Relaxed surfaces of Ni2AlO4 (Fd-3m)

Miller indices refer to the conventional cell with roughly a = 8.1 Å. A slab's termination, or an adsorbate's site, needn't be the most stable one. Unless it was free, the lattice is the bulk crystal's, which may come from another functional.

A (100) slab with C added as an adsorbate (4 Al, 1 C, 8 Ni and 16 O atoms, net moment 9.7 μB), relaxed in RPBE with the first 14 atoms held:
29
Lattice="5.8302 0 0 0 5.8302 0 0 0 21.2199" pbc="T T F"
O 0.135 0 5.761
O 2.795 0 5.761
Ni 1.467 1.448 5.821
Ni 1.467 4.382 5.821
O 0.261 2.915 5.874
O 2.685 2.915 5.901
Al 4.378 -0.001 6.707
O 1.458 1.494 7.801
Ni 0 2.915 7.827
Ni 2.915 2.915 7.827
O 1.458 4.337 7.801
O 4.373 1.494 7.852
O 4.373 4.337 7.852
Al 1.458 0 8.857
Ni 4.592 1.495 9.923
O 3.191 2.996 9.922
Ni 4.388 4.559 9.927
O 0.057 0.004 9.987
O 2.762 0.388 10.001
O 0.404 2.805 10.58
Al 2.005 1.944 10.747
Ni 0.234 0.052 12.236
Al 5.407 2.982 12.182
O 4.569 4.571 12.227
O 4.539 1.453 12.274
O 1.704 1.291 12.409
Ni 3.019 5.753 12.565
C 1.518 4.722 12.846
O 1.15 3.629 13.305

A (100) slab with C added as an adsorbate (4 Al, 1 C, 8 Ni and 16 O atoms, net moment 11.9 μB), relaxed in RPBE with the first 14 atoms held:
29
Lattice="5.8302 0 0 0 5.8302 0 0 0 21.2199" pbc="T T F"
O 0.135 0 5.761
O 2.795 0 5.761
Ni 1.467 1.448 5.821
Ni 1.467 4.382 5.821
O 0.261 2.915 5.874
O 2.685 2.915 5.901
Al 4.378 -0.001 6.707
O 1.458 1.494 7.801
Ni 0 2.915 7.827
Ni 2.915 2.915 7.827
O 1.458 4.337 7.801
O 4.373 1.494 7.852
O 4.373 4.337 7.852
Al 1.458 0 8.857
O 2.909 0.109 9.875
Ni 4.407 1.422 9.887
Ni 4.25 4.542 9.886
O 0.034 5.748 9.936
O 3.064 2.954 10.123
O 0.014 2.402 11.197
Al 1.882 2.73 11.417
Ni 0.679 0.166 11.8
O 4.639 4.99 12.296
O 2.049 1.327 12.516
Al 5.602 3.581 12.536
O 1.45 4.148 12.469
Ni 3.619 0.51 13.109
C 4.413 1.637 14.108
O 5.053 2.673 14.151

A (100) slab with C added as an adsorbate (4 Al, 1 C, 8 Ni and 16 O atoms, net moment 7.9 μB), relaxed in RPBE with the first 14 atoms held:
29
Lattice="5.8302 0 0 0 5.8302 0 0 0 21.2199" pbc="T T F"
O 4.494 1.59 6.45
Al 5.066 3.229 6.445
O 0.859 4.008 6.506
O 4.138 4.669 6.54
Ni 0.025 0.086 6.777
Ni 2.886 0.299 6.782
O 1.433 1.45 6.762
Al 1.458 2.915 7.801
O 2.951 0 8.806
O 5.794 0 8.806
Ni 4.373 1.458 8.832
Ni 4.373 4.373 8.832
O 2.951 2.915 8.857
O 5.794 2.915 8.857
Al 1.456 5.783 9.829
O 1.447 1.544 10.668
C 4.358 1.551 10.741
Ni 0.015 2.768 10.875
Ni 2.872 2.773 10.864
O 1.448 4.357 10.906
O 4.363 3.966 11.109
O 4.354 0.593 11.487
Al 4.359 5.025 12.653
O 0.225 2.586 12.772
O 2.676 2.595 12.764
Ni 1.447 4.006 12.989
Ni 1.446 1.097 13.079
O 0.143 5.352 13.369
O 2.744 5.355 13.371

A (100) slab with O added as an adsorbate (4 Al, 8 Ni and 17 O atoms, net moment 12.1 μB), relaxed in RPBE with the first 14 atoms held:
29
Lattice="5.8302 0 0 0 5.8302 0 0 0 21.2199" pbc="T T F"
O 0.135 0 5.761
O 2.795 0 5.761
Ni 1.467 1.448 5.821
Ni 1.467 4.382 5.821
O 0.261 2.915 5.874
O 2.685 2.915 5.901
Al 4.378 -0.001 6.707
O 1.458 1.494 7.801
Ni 0 2.915 7.827
Ni 2.915 2.915 7.827
O 1.458 4.337 7.801
O 4.373 1.494 7.852
O 4.373 4.337 7.852
Al 1.458 0 8.857
Ni 4.411 1.411 9.828
O 0.005 0.007 9.934
O 3.021 2.917 9.868
Ni 4.386 4.437 9.89
O 2.912 0.025 9.954
O 5.78 2.85 10.398
Al 1.678 2.793 11.003
Ni 0.103 0.047 11.98
Ni 2.88 0.026 12.025
O 1.521 1.348 12.08
O 4.391 4.631 12.052
O 1.23 4.104 12.225
O 4.544 1.392 12.337
Al 5.396 3.206 12.286
O 4.859 2.134 13.634

A (100) slab with O added as an adsorbate (4 Al, 8 Ni and 17 O atoms, net moment 12.1 μB), relaxed in RPBE with the first 14 atoms held:
29
Lattice="5.8302 0 0 0 5.8302 0 0 0 21.2199" pbc="T T F"
O 4.494 1.59 6.45
Al 5.066 3.229 6.445
O 0.859 4.008 6.506
O 4.138 4.669 6.54
Ni 0.025 0.086 6.777
Ni 2.886 0.299 6.782
O 1.433 1.45 6.762
Al 1.458 2.915 7.801
O 2.951 0 8.806
O 5.794 0 8.806
Ni 4.373 1.458 8.832
Ni 4.373 4.373 8.832
O 2.951 2.915 8.857
O 5.794 2.915 8.857
Al 1.453 0.043 9.837
O 1.425 4.344 10.811
O 4.409 1.484 10.947
O 1.402 1.557 10.894
Ni 2.882 2.894 10.907
Ni 5.804 2.929 10.91
O 4.387 4.273 10.914
Al 4.484 5.798 12.01
O 2.677 2.896 12.779
Ni 1.542 4.417 12.847
O 0.025 3.354 12.942
O 0.24 5.786 12.938
O 2.94 5.766 12.91
Ni 1.587 1.311 12.99
O 0.258 2.295 13.762

A (100) slab with Cl added as an adsorbate (4 Al, 1 Cl, 8 Ni and 16 O atoms, net moment 11 μB), relaxed in RPBE with the first 14 atoms held:
29
Lattice="5.8302 0 0 0 5.8302 0 0 0 21.2199" pbc="T T F"
O 0.135 0 5.761
O 2.795 0 5.761
Ni 1.467 1.448 5.821
Ni 1.467 4.382 5.821
O 0.261 2.915 5.874
O 2.685 2.915 5.901
Al 4.378 -0.001 6.707
O 1.458 1.494 7.801
Ni 0 2.915 7.827
Ni 2.915 2.915 7.827
O 1.458 4.337 7.801
O 4.373 1.494 7.852
O 4.373 4.337 7.852
Al 1.458 0 8.857
O 3.035 2.94 9.84
Ni 4.355 4.476 9.83
Ni 4.409 1.409 9.878
O 5.818 5.815 9.9
O 2.872 0.035 10.011
O 0.014 2.876 10.131
Al 1.67 2.793 10.971
O 4.284 4.599 11.916
Ni 0.117 5.82 11.945
O 1.543 1.305 11.989
O 4.548 1.484 12.006
Al 5.227 3.119 11.989
Ni 2.937 0.122 12.093
O 1.015 3.925 12.226
Cl 2.894 0.021 14.269

A (100) slab (6 Al, 12 Ni and 24 O atoms, net moment 18 μB), relaxed in r2SCAN with the first 14 atoms held:
42
Lattice="5.7215 0 0 0 5.7215 0 0 0 25.1315" pbc="T T F"
O 2.897 2.861 11.036
O 5.685 2.861 11.036
O 2.897 0 11.087
O 5.685 0 11.087
Ni 4.291 1.43 11.062
Ni 4.291 4.291 11.062
Al 1.43 2.861 12.073
Ni 0 0 13.084
Ni 2.861 0 13.084
O 1.43 1.394 13.11
O 4.291 1.394 13.059
O 1.43 4.328 13.11
O 4.291 4.328 13.059
Al 4.291 2.861 14.096
O 0.153 0 7.089
O 2.707 0 7.089
Ni 1.43 1.413 7.186
Ni 1.43 4.309 7.186
O 0.23 2.861 7.255
O 2.631 2.861 7.255
Al 4.291 0 7.973
O 4.291 1.486 9.011
O 4.291 4.235 9.011
Ni 0.014 2.861 9.094
Ni 2.847 2.861 9.094
O 1.43 1.497 9.169
O 1.43 4.224 9.169
Al 1.43 0 10.129
Ni 1.43 1.564 15.053
Ni 1.43 4.157 15.053
O 2.89 2.861 15.18
O 5.693 2.861 15.18
O 0.127 0 15.61
O 2.734 0 15.61
Al 4.291 0 16.475
Al 1.43 0 16.91
Ni 2.927 2.861 17.246
Ni 5.655 2.861 17.246
O 4.291 1.522 17.39
O 1.43 1.635 17.428
O 1.43 4.086 17.428
O 4.291 4.2 17.39

A (311) slab (10 Al, 20 Ni and 40 O atoms, net moment 32 μB), relaxed in r2SCAN with the first 23 atoms held:
70
Lattice="5.7215 0 0 -2.8607 9.488 0 0 0 25.5917" pbc="T T F"
O -0.037 0.852 10.696
O 2.897 0.852 10.696
O -1.43 5.563 10.681
Ni 4.291 2.156 11.283
O -0.037 3.461 11.869
O 2.897 3.461 11.869
O -1.43 8.216 11.932
O 1.43 8.238 11.885
Al 1.43 6.469 12.198
Ni 0 0 12.503
Ni 2.861 0 12.503
Ni -1.43 4.744 12.503
Al 1.43 3.019 12.808
O 1.43 1.25 13.12
O 4.291 1.272 13.074
O -0.037 6.027 13.136
O 2.897 6.027 13.136
Ni -1.43 7.332 13.722
O 4.291 3.925 14.325
O -0.037 8.636 14.309
O 2.897 8.636 14.309
O 1.43 3.903 14.371
Al 4.291 2.156 14.637
O -0.021 2.703 6.985
O 2.882 2.703 6.985
O -1.43 7.526 7.085
O 1.43 7.574 7.258
Ni 1.43 3.582 7.52
Al -1.43 5.882 7.666
Ni -0.021 8.674 7.707
Ni 2.882 8.674 7.707
Al 4.291 2.212 7.866
O 4.291 0.389 8.135
O 0.085 5.196 8.144
O 2.775 5.196 8.144
O 1.43 0.312 8.224
Ni 1.43 6.499 8.823
O 1.43 3.035 9.427
O 4.291 3.025 9.515
O 0.027 7.744 9.476
O 2.834 7.744 9.476
Al 1.43 1.27 9.749
Ni 0.009 4.297 10.021
Ni 2.851 4.297 10.021
Ni 1.43 9.052 10.068
Al -1.43 7.323 10.424
O 1.43 5.599 10.571
Ni 1.43 0.437 14.961
Ni 0.004 5.187 14.977
Ni 2.857 5.187 14.977
Al 1.43 8.179 15.21
O 0.002 1.725 15.572
O 2.859 1.725 15.572
O -1.43 6.449 15.57
O 1.43 6.44 15.598
Ni 1.43 2.997 16.177
O 1.43 9.116 16.809
O 0.05 4.287 16.878
O 2.81 4.287 16.878
O -1.43 9.084 16.922
Al -1.43 7.271 17.187
Al 4.291 3.556 17.349
Ni -0.004 0.848 17.355
Ni 2.865 0.848 17.355
Ni 1.43 5.636 17.447
O 1.43 1.95 17.789
O 4.291 1.96 18.024
O 0.003 6.874 18.131
O 2.858 6.874 18.131
Ni 1.43 8.015 18.347

A (110) slab (8 Al, 16 Ni and 32 O atoms, net moment 25.3 μB), relaxed in r2SCAN with the first 28 atoms held:
56
Lattice="5.7215 0 0 0 8.0914 0 0 0 24.0291" pbc="T T F"
O 1.43 0.026 9.924
Ni 1.43 2.023 9.887
O 1.43 4.02 9.851
O 4.291 4.072 9.851
Ni 4.291 6.069 9.887
O 4.291 8.066 9.924
Ni 0 0 11.318
Ni 2.861 0 11.318
O 0.037 1.997 11.318
O 2.824 1.997 11.318
Al 4.291 3.034 11.318
Al 1.43 5.057 11.318
O 2.897 6.094 11.318
O 5.685 6.094 11.318
O 1.43 0.026 12.711
Ni 1.43 2.023 12.748
Ni 4.291 6.069 12.748
O 4.291 8.066 12.711
O 1.43 4.02 12.784
O 4.291 4.072 12.784
Al 4.291 1.011 14.178
O 0.037 2.049 14.178
O 2.824 2.049 14.178
Ni 0 4.046 14.178
Ni 2.861 4.046 14.178
O 2.897 6.043 14.178
O 5.685 6.043 14.178
Al 1.43 7.08 14.178
O 1.43 0.053 7.075
Ni 1.43 1.869 7.149
Ni 4.291 6.222 7.149
O 4.291 8.038 7.075
O 1.43 3.866 7.26
O 4.291 4.225 7.26
Al 4.291 1.021 8.44
Al 1.43 7.071 8.44
O 2.882 2.154 8.461
O 5.7 2.154 8.461
Ni 0 4.046 8.466
Ni 2.861 4.046 8.466
O 0.022 5.937 8.461
O 2.839 5.937 8.461
O 4.291 0.017 15.641
O 1.43 4.049 15.61
O 4.291 4.042 15.61
O 1.43 8.074 15.641
Ni 1.43 2.026 15.717
Ni 4.291 6.065 15.717
Al 4.291 2.696 16.697
Al 1.43 5.396 16.697
Ni 0 0 16.979
Ni 2.861 0 16.979
O 0.025 1.916 17.135
O 2.836 1.916 17.135
O 2.886 6.176 17.135
O 5.696 6.176 17.135

A (110) slab (8 Al, 16 Ni and 32 O atoms, net moment 24 μB), relaxed in r2SCAN:
56
Lattice="5.7215 0 0 0 8.0914 0 0 0 25.496" pbc="T T F"
O 4.291 8.051 7.101
Ni 4.291 6.273 7.192
O 4.291 4.198 7.273
Al 4.291 1.08 8.422
O 0.025 5.909 8.422
O 2.836 5.909 8.422
O 0.01 2.181 8.505
O 2.851 2.181 8.505
Ni 2.931 4.022 8.494
Ni 5.651 4.022 8.494
Al 1.43 6.478 9.344
O 1.43 4.149 9.728
Ni 1.43 2.04 9.801
O 1.43 0.042 9.912
O 4.291 0.012 9.92
O 4.291 4.104 9.934
Ni 4.291 6.072 9.88
O 0.117 6.067 11.157
O 2.743 6.067 11.157
Ni 0.009 0.044 11.288
Ni 2.852 0.044 11.288
O 0.083 2.071 11.271
O 2.778 2.071 11.271
Al 4.291 3.013 11.336
Al 1.43 4.911 11.409
O 4.291 8.043 12.62
O 1.43 0.019 12.705
Ni 4.291 6.059 12.689
Ni 1.43 2.013 12.807
O 4.291 4.064 12.791
O 1.43 3.997 12.876
Al 4.291 0.866 14.087
Ni 2.87 4.09 14.208
Ni 5.713 4.09 14.208
O 2.944 6.116 14.225
O 5.638 6.116 14.225
Al 1.43 7.059 14.16
O 2.978 2.021 14.339
O 5.604 2.021 14.339
O 1.43 0.058 15.562
Ni 1.43 2.026 15.616
O 1.43 4.058 15.576
O 4.291 4.087 15.584
Ni 4.291 6.085 15.695
O 4.291 0.103 15.768
Al 4.291 2.433 16.152
O 2.871 6.227 16.991
O 5.711 6.227 16.991
Ni 0.07 8.068 17.002
Ni 2.791 8.068 17.002
O 2.886 1.863 17.074
O 5.697 1.863 17.074
Al 1.43 5.126 17.074
O 1.43 0.152 18.223
Ni 1.43 2.228 18.304
O 1.43 4.006 18.395
